Relaxed structures from a DFT study of an adlayer of N(CH3)2 on Hf/N-terminated HfN(100)

They can include metastable forms and reference structures, such as a clean host or a free molecule. Learned potentials proposed many of the starting structures, and made any amorphous part.

A slab (C6H18Hf40N43), relaxed in rev-vdW-DF2 with the first 40 atoms held:
107
Lattice="10.1277 0 0 0 10.1277 0 0 0 25" pbc="T T F"
N 0.01 0 6
Hf 5.074 0 6
N 3.048 1.013 6
Hf 8.112 1.013 6
Hf 1.023 2.026 6
N 6.087 2.026 6
Hf 4.061 3.038 6
N 9.125 3.038 6
N 2.035 4.051 6
Hf 7.099 4.051 6
Hf 0.01 5.064 6
N 5.074 5.064 6
Hf 3.048 6.077 6
N 8.112 6.077 6
N 1.023 7.089 6
Hf 6.087 7.089 6
N 4.061 8.102 6
Hf 9.125 8.102 6
Hf 2.035 9.115 6
N 7.099 9.115 6
Hf 0.01 0 8.265
N 5.074 0 8.265
Hf 3.048 1.013 8.265
N 8.112 1.013 8.265
N 1.023 2.026 8.265
Hf 6.087 2.026 8.265
N 4.061 3.038 8.265
Hf 9.125 3.038 8.265
Hf 2.035 4.051 8.265
N 7.099 4.051 8.265
N 0.01 5.064 8.265
Hf 5.074 5.064 8.265
N 3.048 6.077 8.265
Hf 8.112 6.077 8.265
Hf 1.023 7.089 8.265
N 6.087 7.089 8.265
Hf 4.061 8.102 8.265
N 9.125 8.102 8.265
N 2.035 9.115 8.265
Hf 7.099 9.115 8.265
Hf 5.074 0 10.528
Hf 8.146 0.996 10.52
Hf 1.025 2.03 10.525
Hf 4.033 3.049 10.519
Hf 7.114 4.075 10.52
Hf 0.01 5.064 10.522
Hf 3.034 6.053 10.52
Hf 6.115 7.079 10.519
Hf 9.123 8.098 10.525
Hf 2.002 9.132 10.52
N 0.01 0 10.59
N 3.045 1.012 10.553
N 6.093 2.034 10.576
N 9.126 3.037 10.562
N 2.029 4.051 10.586
N 5.074 5.064 10.556
N 8.119 6.077 10.586
N 1.021 7.091 10.562
N 4.054 8.094 10.576
N 7.103 9.115 10.553
Hf 3.063 1.006 12.704
Hf 6.082 2.017 12.702
Hf 9.119 3.039 12.702
Hf 5.074 5.064 12.702
Hf 1.029 7.089 12.702
Hf 4.066 8.111 12.702
Hf 7.085 9.121 12.704
N 8.113 1.019 12.82
N 1.024 2.029 12.772
N 4.068 3.034 12.809
N 7.094 4.043 12.813
N 0.01 5.064 12.785
N 3.054 6.085 12.812
N 6.08 7.093 12.808
N 9.124 8.099 12.771
N 2.034 9.108 12.82
N 5.074 0 12.868
Hf 0.01 0 13.023
Hf 2.033 4.046 12.997
Hf 8.115 6.082 12.997
N 0.011 0 15.111
N 2.039 4.038 15.085
N 8.109 6.093 15.085
H 8.815 1.632 15.327
H 2.52 1.997 15.32
H 8.982 4.19 15.346
H 1.159 5.938 15.343
H 7.636 8.137 15.316
H 1.336 8.496 15.327
C 9.424 0.948 15.942
C 2.582 2.955 15.874
C 8.336 4.91 15.885
C 1.809 5.223 15.883
C 7.57 7.18 15.871
C 0.729 9.182 15.942
H 3.648 3.11 16.155
H 7.396 4.379 16.158
H 2.748 5.758 16.152
H 6.503 7.03 16.153
H 8.727 0.439 16.644
H 10.11 1.565 16.56
H 0.045 8.567 16.564
H 1.429 9.693 16.64
H 2.014 2.808 16.816
H 1.286 4.984 16.831
H 8.862 5.149 16.833
H 8.139 7.327 16.813

A slab (C6H18Hf40N43), relaxed in rev-vdW-DF2 with the first 40 atoms held:
107
Lattice="10.1277 0 0 0 10.1277 0 0 0 25" pbc="T T F"
N 0.01 0 6
Hf 5.074 0 6
N 3.048 1.013 6
Hf 8.112 1.013 6
Hf 1.023 2.026 6
N 6.087 2.026 6
Hf 4.061 3.038 6
N 9.125 3.038 6
N 2.035 4.051 6
Hf 7.099 4.051 6
Hf 0.01 5.064 6
N 5.074 5.064 6
Hf 3.048 6.077 6
N 8.112 6.077 6
N 1.023 7.089 6
Hf 6.087 7.089 6
N 4.061 8.102 6
Hf 9.125 8.102 6
Hf 2.035 9.115 6
N 7.099 9.115 6
Hf 0.01 0 8.265
N 5.074 0 8.265
Hf 3.048 1.013 8.265
N 8.112 1.013 8.265
N 1.023 2.026 8.265
Hf 6.087 2.026 8.265
N 4.061 3.038 8.265
Hf 9.125 3.038 8.265
Hf 2.035 4.051 8.265
N 7.099 4.051 8.265
N 0.01 5.064 8.265
Hf 5.074 5.064 8.265
N 3.048 6.077 8.265
Hf 8.112 6.077 8.265
Hf 1.023 7.089 8.265
N 6.087 7.089 8.265
Hf 4.061 8.102 8.265
N 9.125 8.102 8.265
N 2.035 9.115 8.265
Hf 7.099 9.115 8.265
Hf 8.097 0.977 10.514
Hf 1.051 2.014 10.514
Hf 4.045 3.011 10.52
N 2.033 4.054 10.549
Hf 7.094 4.053 10.527
Hf 0.022 5.095 10.513
Hf 3.025 6.092 10.525
Hf 6.102 7.121 10.519
Hf 9.134 8.1 10.526
Hf 2.041 9.117 10.531
Hf 5.068 10.126 10.529
N 0.011 0.001 10.563
N 3.05 1.004 10.593
N 6.085 2.023 10.558
N 9.132 3.033 10.577
N 5.064 5.069 10.573
N 8.113 6.081 10.553
N 1.023 7.097 10.593
N 4.063 8.102 10.559
N 7.101 9.114 10.589
Hf 0.012 0.011 12.703
Hf 6.092 2.038 12.707
Hf 9.113 3.046 12.698
Hf 2.033 4.051 12.696
Hf 5.082 5.059 12.701
Hf 8.103 6.06 12.705
Hf 4.069 8.094 12.699
N 5.075 -0.001 12.793
N 8.124 1.02 12.798
N 1.004 2.041 12.787
N 4.063 3.041 12.809
N 10.126 5.048 12.783
N 3.054 6.074 12.824
N 6.079 7.09 12.824
N 9.138 8.104 12.779
N 2.041 9.12 12.803
N 7.1 4.05 12.866
Hf 3.05 1.025 13.013
Hf 1.023 7.08 13.012
Hf 7.11 9.111 12.995
N 2.864 1.178 15.092
N 0.915 6.874 15.092
N 7.223 9.175 15.08
H 2.892 3.291 15.16
H 8.925 6.941 15.175
H 9.283 9.642 15.222
H 5.291 8.404 15.419
H 2.988 6.81 15.492
H 2.826 9.233 15.471
C 9.791 6.55 15.747
C 2.549 2.422 15.756
C 8.339 9.748 15.798
H 1.455 2.54 15.944
H 9.66 5.452 15.889
C 2.625 0.058 15.98
H 8.206 0.703 16.023
C 2.024 6.621 15.99
C 6.097 8.935 15.958
H 1.568 0.018 16.329
H 2.041 5.565 16.345
H 5.654 9.873 16.356
H 3.054 2.511 16.741
H 9.718 7.014 16.753
H 6.379 8.305 16.828
H 8.52 9.232 16.763
H 3.262 0.105 16.889
H 1.978 7.259 16.897

A slab (C6H18Hf40N43), relaxed in rev-vdW-DF2 with the first 40 atoms held:
107
Lattice="10.1277 0 0 0 10.1277 0 0 0 25" pbc="T T F"
N 0.01 0 6
Hf 5.074 0 6
N 3.048 1.013 6
Hf 8.112 1.013 6
Hf 1.023 2.026 6
N 6.087 2.026 6
Hf 4.061 3.038 6
N 9.125 3.038 6
N 2.035 4.051 6
Hf 7.099 4.051 6
Hf 0.01 5.064 6
N 5.074 5.064 6
Hf 3.048 6.077 6
N 8.112 6.077 6
N 1.023 7.089 6
Hf 6.087 7.089 6
N 4.061 8.102 6
Hf 9.125 8.102 6
Hf 2.035 9.115 6
N 7.099 9.115 6
Hf 0.01 0 8.265
N 5.074 0 8.265
Hf 3.048 1.013 8.265
N 8.112 1.013 8.265
N 1.023 2.026 8.265
Hf 6.087 2.026 8.265
N 4.061 3.038 8.265
Hf 9.125 3.038 8.265
Hf 2.035 4.051 8.265
N 7.099 4.051 8.265
N 0.01 5.064 8.265
Hf 5.074 5.064 8.265
N 3.048 6.077 8.265
Hf 8.112 6.077 8.265
Hf 1.023 7.089 8.265
N 6.087 7.089 8.265
Hf 4.061 8.102 8.265
N 9.125 8.102 8.265
N 2.035 9.115 8.265
Hf 7.099 9.115 8.265
Hf 5.07 0.002 10.519
Hf 8.082 1.024 10.516
Hf 1.022 2.023 10.532
Hf 4.085 3.03 10.52
Hf 7.087 4.028 10.519
Hf 0.028 5.084 10.516
Hf 3.036 6.109 10.527
Hf 6.058 7.101 10.516
Hf 9.154 8.094 10.516
Hf 2.053 9.081 10.523
N 3.047 1.005 10.568
N 6.083 2.021 10.578
N 9.124 3.046 10.558
N 2.049 4.056 10.569
N 5.064 5.069 10.563
N 8.105 6.073 10.574
N 1.025 7.089 10.584
N 4.062 8.108 10.588
N 7.105 9.112 10.569
N 0.009 10.125 10.57
Hf 0.009 0.015 12.703
Hf 3.036 1.024 12.709
Hf 9.134 3.034 12.702
Hf 2.025 4.038 12.705
Hf 5.077 5.06 12.7
Hf 8.11 6.073 12.697
Hf 7.105 9.111 12.703
N 5.073 0.009 12.762
N 8.114 1.001 12.809
N 4.059 3.05 12.819
N 7.107 4.062 12.811
N 0.001 5.049 12.793
N 3.047 6.064 12.807
N 6.098 7.075 12.806
N 9.116 8.112 12.803
N 2.037 9.126 12.807
N 1.019 2.025 12.872
Hf 6.083 2.023 12.991
Hf 1.012 7.089 12.993
Hf 4.088 8.111 13.002
N 6.121 2.005 15.082
N 0.821 6.976 15.079
N 4.229 8.198 15.078
H 3.637 0.093 15.261
H 5.166 3.864 15.341
H 1.824 5.129 15.281
H 5.184 6.339 15.342
H 6.722 10.12 15.317
H 0.003 8.898 15.395
C 1.07 5.752 15.804
C 6.749 0.959 15.859
C 5.818 3.162 15.893
H 0.155 5.126 15.932
C 4.643 7.105 15.929
C 0.068 7.909 15.886
C 3.67 9.284 15.855
H 7.815 1.173 16.101
H 9.147 7.576 16.073
H 6.725 3.73 16.203
H 2.641 9.07 16.209
H 3.789 6.601 16.429
H 5.337 7.444 16.728
H 4.291 9.511 16.746
H 6.223 0.79 16.821
H 5.274 2.886 16.821
H 1.477 5.945 16.818
H 0.535 8.07 16.88

A slab (C8H24Hf40N44), relaxed in rev-vdW-DF2 with the first 40 atoms held:
116
Lattice="10.1277 0 0 0 10.1277 0 0 0 25" pbc="T T F"
N 0.01 0 6
Hf 5.074 0 6
N 3.048 1.013 6
Hf 8.112 1.013 6
Hf 1.023 2.026 6
N 6.087 2.026 6
Hf 4.061 3.038 6
N 9.125 3.038 6
N 2.035 4.051 6
Hf 7.099 4.051 6
Hf 0.01 5.064 6
N 5.074 5.064 6
Hf 3.048 6.077 6
N 8.112 6.077 6
N 1.023 7.089 6
Hf 6.087 7.089 6
N 4.061 8.102 6
Hf 9.125 8.102 6
Hf 2.035 9.115 6
N 7.099 9.115 6
Hf 0.01 0 8.265
N 5.074 0 8.265
Hf 3.048 1.013 8.265
N 8.112 1.013 8.265
N 1.023 2.026 8.265
Hf 6.087 2.026 8.265
N 4.061 3.038 8.265
Hf 9.125 3.038 8.265
Hf 2.035 4.051 8.265
N 7.099 4.051 8.265
N 0.01 5.064 8.265
Hf 5.074 5.064 8.265
N 3.048 6.077 8.265
Hf 8.112 6.077 8.265
Hf 1.023 7.089 8.265
N 6.087 7.089 8.265
Hf 4.061 8.102 8.265
N 9.125 8.102 8.265
N 2.035 9.115 8.265
Hf 7.099 9.115 8.265
Hf 8.096 0.974 10.506
Hf 1.061 2.009 10.505
Hf 4.061 3.038 10.521
Hf 7.061 4.067 10.505
Hf 0.026 5.102 10.506
Hf 3.054 6.078 10.527
Hf 6.085 7.095 10.527
Hf 9.125 8.102 10.521
Hf 2.037 9.11 10.527
Hf 5.069 10.126 10.527
N 0.012 0.001 10.556
N 3.054 1.008 10.598
N 6.088 2.024 10.556
N 9.125 3.038 10.587
N 2.035 4.053 10.555
N 5.069 5.068 10.598
N 8.111 6.076 10.555
N 1.027 7.095 10.598
N 4.061 8.102 10.562
N 7.095 9.11 10.598
Hf 0.009 0.01 12.698
Hf 6.097 2.026 12.698
Hf 9.125 3.038 12.688
Hf 2.026 4.05 12.697
Hf 8.114 6.067 12.697
Hf 4.061 8.103 12.697
N 8.127 1.032 12.778
N 1.004 2.04 12.778
N 4.061 3.039 12.777
N 7.119 4.036 12.778
N 10.123 5.045 12.778
N 3.047 6.08 12.807
N 6.083 7.088 12.808
N 9.125 8.102 12.778
N 2.039 9.117 12.807
N 5.075 10.124 12.808
Hf 3.042 1.024 13.006
Hf 5.081 5.053 13.006
Hf 1.012 7.083 13.006
Hf 7.11 9.121 13.006
N 2.825 1.208 15.079
H 5.302 2.748 15.132
H 2.814 3.329 15.132
N 5.299 4.869 15.08
N 0.831 6.866 15.08
H 8.839 6.858 15.136
N 7.295 9.337 15.08
H 9.416 9.346 15.132
H 2.897 6.891 15.504
H 5.279 6.934 15.509
H 2.851 9.271 15.506
H 5.23 9.311 15.508
C 2.429 2.454 15.698
C 5.693 3.621 15.697
C 9.713 6.469 15.699
C 8.542 9.732 15.698
H 8.64 0.712 15.791
H 1.321 2.551 15.79
H 6.801 3.52 15.785
H 9.615 5.361 15.787
C 2.611 0.101 15.991
C 5.516 5.975 15.993
C 1.94 6.654 15.991
C 6.188 9.551 15.993
H 1.551 0.032 16.326
H 6.12 0.482 16.328
H 2.009 5.595 16.329
H 6.576 6.042 16.328
H 2.848 2.565 16.72
H 5.279 3.512 16.721
H 9.605 6.883 16.724
H 8.653 9.313 16.72
H 3.233 0.189 16.907
H 4.894 5.886 16.908
H 1.852 7.279 16.904
H 6.278 8.928 16.907

A slab (C8H24Hf40N44), relaxed in rev-vdW-DF2 with the first 40 atoms held:
116
Lattice="10.1277 0 0 0 10.1277 0 0 0 25" pbc="T T F"
N 0.01 0 6
Hf 5.074 0 6
N 3.048 1.013 6
Hf 8.112 1.013 6
Hf 1.023 2.026 6
N 6.087 2.026 6
Hf 4.061 3.038 6
N 9.125 3.038 6
N 2.035 4.051 6
Hf 7.099 4.051 6
Hf 0.01 5.064 6
N 5.074 5.064 6
Hf 3.048 6.077 6
N 8.112 6.077 6
N 1.023 7.089 6
Hf 6.087 7.089 6
N 4.061 8.102 6
Hf 9.125 8.102 6
Hf 2.035 9.115 6
N 7.099 9.115 6
Hf 0.01 0 8.265
N 5.074 0 8.265
Hf 3.048 1.013 8.265
N 8.112 1.013 8.265
N 1.023 2.026 8.265
Hf 6.087 2.026 8.265
N 4.061 3.038 8.265
Hf 9.125 3.038 8.265
Hf 2.035 4.051 8.265
N 7.099 4.051 8.265
N 0.01 5.064 8.265
Hf 5.074 5.064 8.265
N 3.048 6.077 8.265
Hf 8.112 6.077 8.265
Hf 1.023 7.089 8.265
N 6.087 7.089 8.265
Hf 4.061 8.102 8.265
N 9.125 8.102 8.265
N 2.035 9.115 8.265
Hf 7.099 9.115 8.265
Hf 8.145 0.995 10.515
Hf 1.024 2.026 10.521
Hf 4.026 3.056 10.516
Hf 7.118 4.083 10.516
Hf 0.023 5.058 10.522
Hf 3.054 6.088 10.524
Hf 6.085 7.091 10.521
Hf 9.122 8.094 10.516
Hf 2.029 9.118 10.521
Hf 5.057 10.093 10.518
N 3.049 1.012 10.554
N 6.087 2.025 10.582
N 9.126 3.038 10.553
N 2.034 4.057 10.594
N 5.075 5.064 10.557
N 8.117 6.079 10.588
N 1.023 7.09 10.568
N 4.056 8.1 10.594
N 7.1 9.115 10.556
N 0.013 10.122 10.589
Hf 3.05 1.018 12.694
Hf 6.089 2.025 12.692
Hf 9.122 3.032 12.693
Hf 5.082 5.057 12.697
Hf 1.023 7.092 12.7
Hf 7.099 9.117 12.701
N 5.077 -0.001 12.819
N 8.113 1.015 12.818
N 1.023 2.021 12.758
N 4.064 3.038 12.816
N 7.098 4.046 12.821
N 0.024 5.059 12.797
N 3.054 6.095 12.794
N 6.084 7.09 12.752
N 9.129 8.089 12.768
N 2.023 9.121 12.776
Hf 0.006 0.006 13.02
Hf 2.041 4.046 13.03
Hf 8.112 6.07 12.999
Hf 4.073 8.111 13.04
N 2.028 3.947 15.111
N 7.963 6.19 15.073
N 4.091 8.171 15.126
N 10.112 10.11 15.102
H 8.069 8.303 15.152
H 4.583 0.089 15.331
H 8.824 1.641 15.345
H 3.523 2.459 15.262
H 1.374 8.527 15.296
H 0.515 5.403 15.424
H 3.585 6.126 15.382
H 8.004 4.124 15.505
C 7.635 7.452 15.716
H 6.542 7.604 15.801
C 9.383 0.905 15.949
C 2.779 2.979 15.889
C 0.685 9.13 15.912
C 1.128 4.68 15.986
C 7.726 5.081 15.976
C 3.838 7.019 15.977
C 4.351 9.337 15.952
H 2.119 2.212 16.349
H 6.657 5.002 16.278
H 10.122 8.445 16.444
H 0.428 3.995 16.511
H 8.641 0.385 16.594
H 10.059 1.467 16.628
H 4.714 6.776 16.617
H 5.213 9.175 16.635
H 3.484 9.588 16.597
H 3.338 3.463 16.719
H 2.99 7.207 16.67
H 8.063 7.515 16.738
H 1.307 9.622 16.69
H 1.681 5.231 16.775
H 8.316 5.178 16.911

A slab (C8H24Hf40N44), relaxed in rev-vdW-DF2 with the first 40 atoms held:
116
Lattice="10.1277 0 0 0 10.1277 0 0 0 25" pbc="T T F"
N 0.01 0 6
Hf 5.074 0 6
N 3.048 1.013 6
Hf 8.112 1.013 6
Hf 1.023 2.026 6
N 6.087 2.026 6
Hf 4.061 3.038 6
N 9.125 3.038 6
N 2.035 4.051 6
Hf 7.099 4.051 6
Hf 0.01 5.064 6
N 5.074 5.064 6
Hf 3.048 6.077 6
N 8.112 6.077 6
N 1.023 7.089 6
Hf 6.087 7.089 6
N 4.061 8.102 6
Hf 9.125 8.102 6
Hf 2.035 9.115 6
N 7.099 9.115 6
Hf 0.01 0 8.265
N 5.074 0 8.265
Hf 3.048 1.013 8.265
N 8.112 1.013 8.265
N 1.023 2.026 8.265
Hf 6.087 2.026 8.265
N 4.061 3.038 8.265
Hf 9.125 3.038 8.265
Hf 2.035 4.051 8.265
N 7.099 4.051 8.265
N 0.01 5.064 8.265
Hf 5.074 5.064 8.265
N 3.048 6.077 8.265
Hf 8.112 6.077 8.265
Hf 1.023 7.089 8.265
N 6.087 7.089 8.265
Hf 4.061 8.102 8.265
N 9.125 8.102 8.265
N 2.035 9.115 8.265
Hf 7.099 9.115 8.265
Hf 5.092 0.035 10.518
Hf 8.119 1.009 10.521
Hf 1.026 2.034 10.517
Hf 4.063 3.037 10.521
Hf 7.094 4.04 10.524
Hf 10.125 5.07 10.522
Hf 3.03 6.045 10.516
Hf 6.122 7.072 10.516
Hf 9.124 8.102 10.521
Hf 2.002 9.133 10.515
N 0.008 0.006 10.589
N 3.048 1.012 10.556
N 6.092 2.028 10.594
N 9.125 3.038 10.568
N 2.031 4.049 10.588
N 5.073 5.064 10.557
N 8.114 6.071 10.594
N 1.022 7.09 10.553
N 4.061 8.102 10.582
N 7.099 9.115 10.554
Hf 3.05 1.011 12.701
Hf 9.126 3.036 12.7
Hf 5.066 5.071 12.697
Hf 1.026 7.096 12.693
Hf 4.059 8.103 12.692
Hf 7.099 9.11 12.694
N 5.072 0.001 12.82
N 8.126 1.007 12.778
N 1.019 2.039 12.768
N 4.064 3.038 12.752
N 7.095 4.033 12.795
N 10.125 5.069 12.796
N 3.05 6.082 12.821
N 6.085 7.09 12.816
N 9.126 8.107 12.758
N 2.036 9.113 12.817
Hf 6.075 2.016 13.04
Hf 2.037 4.058 13
Hf 8.108 6.082 13.029
Hf 0.015 10.122 13.021
N 0.047 0.015 15.104
N 6.054 1.957 15.127
N 2.183 3.944 15.075
N 8.129 6.185 15.11
H 2.073 1.831 15.157
H 8.763 1.579 15.302
H 6.657 7.697 15.255
H 1.367 8.51 15.344
H 5.56 10.039 15.333
H 6.561 4.001 15.382
H 9.622 4.709 15.427
H 2.146 6.011 15.501
C 2.504 2.683 15.722
H 3.596 2.529 15.819
C 9.458 0.981 15.917
C 7.396 7.17 15.883
C 0.793 9.232 15.95
C 5.792 0.792 15.953
C 6.308 3.109 15.977
C 2.421 5.055 15.974
C 9.019 5.442 15.987
H 3.49 5.133 16.277
H 8.07 7.93 16.334
H 0.012 1.671 16.455
H 9.729 6.119 16.509
H 6.657 0.541 16.601
H 4.928 0.955 16.634
H 5.431 3.352 16.616
H 0.127 8.656 16.627
H 1.523 9.766 16.597
H 8.841 0.476 16.691
H 2.066 2.624 16.741
H 7.155 2.921 16.671
H 6.833 6.702 16.72
H 8.459 4.901 16.778
H 1.83 4.962 16.909

A slab (C8H24Hf40N44), relaxed in rev-vdW-DF2 with the first 40 atoms held:
116
Lattice="10.1277 0 0 0 10.1277 0 0 0 25" pbc="T T F"
N 0.01 0 6
Hf 5.074 0 6
N 3.048 1.013 6
Hf 8.112 1.013 6
Hf 1.023 2.026 6
N 6.087 2.026 6
Hf 4.061 3.038 6
N 9.125 3.038 6
N 2.035 4.051 6
Hf 7.099 4.051 6
Hf 0.01 5.064 6
N 5.074 5.064 6
Hf 3.048 6.077 6
N 8.112 6.077 6
N 1.023 7.089 6
Hf 6.087 7.089 6
N 4.061 8.102 6
Hf 9.125 8.102 6
Hf 2.035 9.115 6
N 7.099 9.115 6
Hf 0.01 0 8.265
N 5.074 0 8.265
Hf 3.048 1.013 8.265
N 8.112 1.013 8.265
N 1.023 2.026 8.265
Hf 6.087 2.026 8.265
N 4.061 3.038 8.265
Hf 9.125 3.038 8.265
Hf 2.035 4.051 8.265
N 7.099 4.051 8.265
N 0.01 5.064 8.265
Hf 5.074 5.064 8.265
N 3.048 6.077 8.265
Hf 8.112 6.077 8.265
Hf 1.023 7.089 8.265
N 6.087 7.089 8.265
Hf 4.061 8.102 8.265
N 9.125 8.102 8.265
N 2.035 9.115 8.265
Hf 7.099 9.115 8.265
Hf 8.147 0.996 10.516
Hf 1.022 2.026 10.521
Hf 4.028 3.056 10.515
Hf 7.117 4.086 10.518
Hf 0.017 5.06 10.521
Hf 3.051 6.085 10.517
Hf 6.088 7.088 10.521
Hf 9.12 8.091 10.525
Hf 2.023 9.121 10.522
Hf 5.055 10.096 10.516
N 3.047 1.014 10.553
N 6.087 2.026 10.582
N 9.125 3.039 10.554
N 2.033 4.057 10.589
N 5.073 5.064 10.556
N 8.117 6.079 10.594
N 1.022 7.089 10.568
N 4.056 8.1 10.588
N 7.098 9.115 10.557
N 0.011 10.122 10.593
Hf 3.051 1.019 12.693
Hf 6.084 2.027 12.692
Hf 9.124 3.033 12.694
Hf 5.075 5.062 12.701
Hf 1.023 7.087 12.7
Hf 7.091 9.122 12.697
N 5.076 0.005 12.821
N 8.11 1.013 12.816
N 1.023 2.03 12.758
N 4.061 3.036 12.817
N 7.097 4.052 12.819
N 0.023 5.058 12.778
N 3.044 6.09 12.768
N 6.089 7.089 12.752
N 9.12 8.084 12.795
N 2.022 9.12 12.796
Hf 0.006 0.005 13.029
Hf 2.04 4.045 13.021
Hf 8.101 6.067 13.04
Hf 4.062 8.109 12.999
N 0.026 0.11 15.109
N 2.072 4.065 15.104
N 8.08 6.008 15.127
N 4.21 7.994 15.074
H 4.097 5.881 15.155
H 8.679 1.619 15.255
H 3.394 2.433 15.344
H 7.586 3.962 15.332
H 0.659 5.627 15.303
H 8.589 8.052 15.383
H 1.52 8.763 15.426
H 4.179 10.061 15.501
C 4.53 6.732 15.72
H 5.622 6.577 15.815
C 9.42 1.094 15.882
C 2.819 3.155 15.949
C 1.355 5.031 15.917
C 7.818 4.842 15.953
C 8.335 7.16 15.978
C 4.451 9.104 15.974
C 0.917 9.496 15.986
H 10.092 1.856 16.332
H 5.521 9.178 16.277
H 1.626 0.046 16.508
H 2.037 5.723 16.453
H 2.154 2.578 16.627
H 3.549 3.69 16.596
H 8.683 4.591 16.6
H 6.954 5.005 16.633
H 7.458 7.403 16.617
H 8.858 0.626 16.719
H 0.74 4.526 16.692
H 4.094 6.673 16.739
H 9.182 6.971 16.671
H 0.358 8.954 16.777
H 3.86 9.012 16.909

A slab (C10H30Hf40N45), relaxed in rev-vdW-DF2 with the first 40 atoms held:
125
Lattice="10.1277 0 0 0 10.1277 0 0 0 25" pbc="T T F"
N 0.01 0 6
Hf 5.074 0 6
N 3.048 1.013 6
Hf 8.112 1.013 6
Hf 1.023 2.026 6
N 6.087 2.026 6
Hf 4.061 3.038 6
N 9.125 3.038 6
N 2.035 4.051 6
Hf 7.099 4.051 6
Hf 0.01 5.064 6
N 5.074 5.064 6
Hf 3.048 6.077 6
N 8.112 6.077 6
N 1.023 7.089 6
Hf 6.087 7.089 6
N 4.061 8.102 6
Hf 9.125 8.102 6
Hf 2.035 9.115 6
N 7.099 9.115 6
Hf 0.01 0 8.265
N 5.074 0 8.265
Hf 3.048 1.013 8.265
N 8.112 1.013 8.265
N 1.023 2.026 8.265
Hf 6.087 2.026 8.265
N 4.061 3.038 8.265
Hf 9.125 3.038 8.265
Hf 2.035 4.051 8.265
N 7.099 4.051 8.265
N 0.01 5.064 8.265
Hf 5.074 5.064 8.265
N 3.048 6.077 8.265
Hf 8.112 6.077 8.265
Hf 1.023 7.089 8.265
N 6.087 7.089 8.265
Hf 4.061 8.102 8.265
N 9.125 8.102 8.265
N 2.035 9.115 8.265
Hf 7.099 9.115 8.265
Hf 5.073 0.005 10.524
Hf 8.11 1.012 10.512
Hf 1.025 2.024 10.506
Hf 4.065 3.037 10.514
Hf 7.094 4.047 10.519
Hf 0.005 5.064 10.512
Hf 3.047 6.072 10.508
Hf 6.085 7.088 10.505
Hf 9.126 8.108 10.508
Hf 2.039 9.122 10.518
N 0.011 0.002 10.592
N 3.049 1.014 10.566
N 6.087 2.026 10.601
N 9.125 3.037 10.564
N 2.034 4.05 10.593
N 5.073 5.064 10.567
N 8.111 6.079 10.596
N 1.024 7.09 10.565
N 4.06 8.101 10.605
N 7.097 9.114 10.563
Hf 3.046 1.024 12.713
N 1.017 2.029 12.733
Hf 9.128 3.038 12.697
Hf 5.063 5.072 12.717
N 3.031 6.063 12.746
Hf 1.02 7.092 12.694
N 6.091 7.091 12.724
N 9.133 8.12 12.746
Hf 7.106 9.109 12.702
N 5.074 0.004 12.82
N 8.12 1.008 12.76
N 4.061 3.041 12.75
N 7.098 4.048 12.808
N 0.008 5.069 12.816
N 2.032 9.113 12.82
Hf 0.004 0.003 13.003
Hf 6.093 2.031 13.025
Hf 2.027 4.048 12.99
Hf 8.115 6.081 12.979
Hf 4.055 8.094 12.989
H 2.168 1.581 14.998
H 4.006 5.474 15.014
H 5.715 6.109 15.023
N 8.063 6.439 15.04
N 4.189 7.612 15.032
H 6.685 8.051 14.978
N 10.082 0.173 15.086
H 8.777 1.841 15.143
N 6.132 2.038 15.114
N 2.146 3.713 15.054
H 5.731 10.104 15.322
H 3.769 2.353 15.371
H 6.568 4.089 15.374
C 4.678 6.287 15.386
C 2.675 2.436 15.517
C 7.582 7.716 15.544
H 8.35 8.514 15.507
H 1.062 8.554 15.507
H 9.143 4.747 15.684
C 9.511 1.313 15.782
H 1.574 5.606 15.778
C 5.955 0.858 15.939
H 3.465 9.381 15.908
C 6.321 3.197 15.966
C 0.592 9.406 16.028
H 0.148 2.038 16.123
C 8.734 5.689 16.083
C 1.874 4.615 16.155
C 3.825 8.386 16.203
H 4.731 6.134 16.48
H 9.576 6.255 16.53
H 6.855 0.639 16.55
H 2.463 2.263 16.589
H 5.414 3.416 16.574
H 7.227 7.641 16.593
H 1.387 9.913 16.613
H 5.114 0.984 16.655
H 8.948 0.993 16.684
H 7.148 3.037 16.69
H 1.056 4.244 16.808
H 2.758 4.765 16.807
H 3.022 7.9 16.795
H 9.999 8.997 16.768
H 8.044 5.433 16.916
H 4.686 8.534 16.89
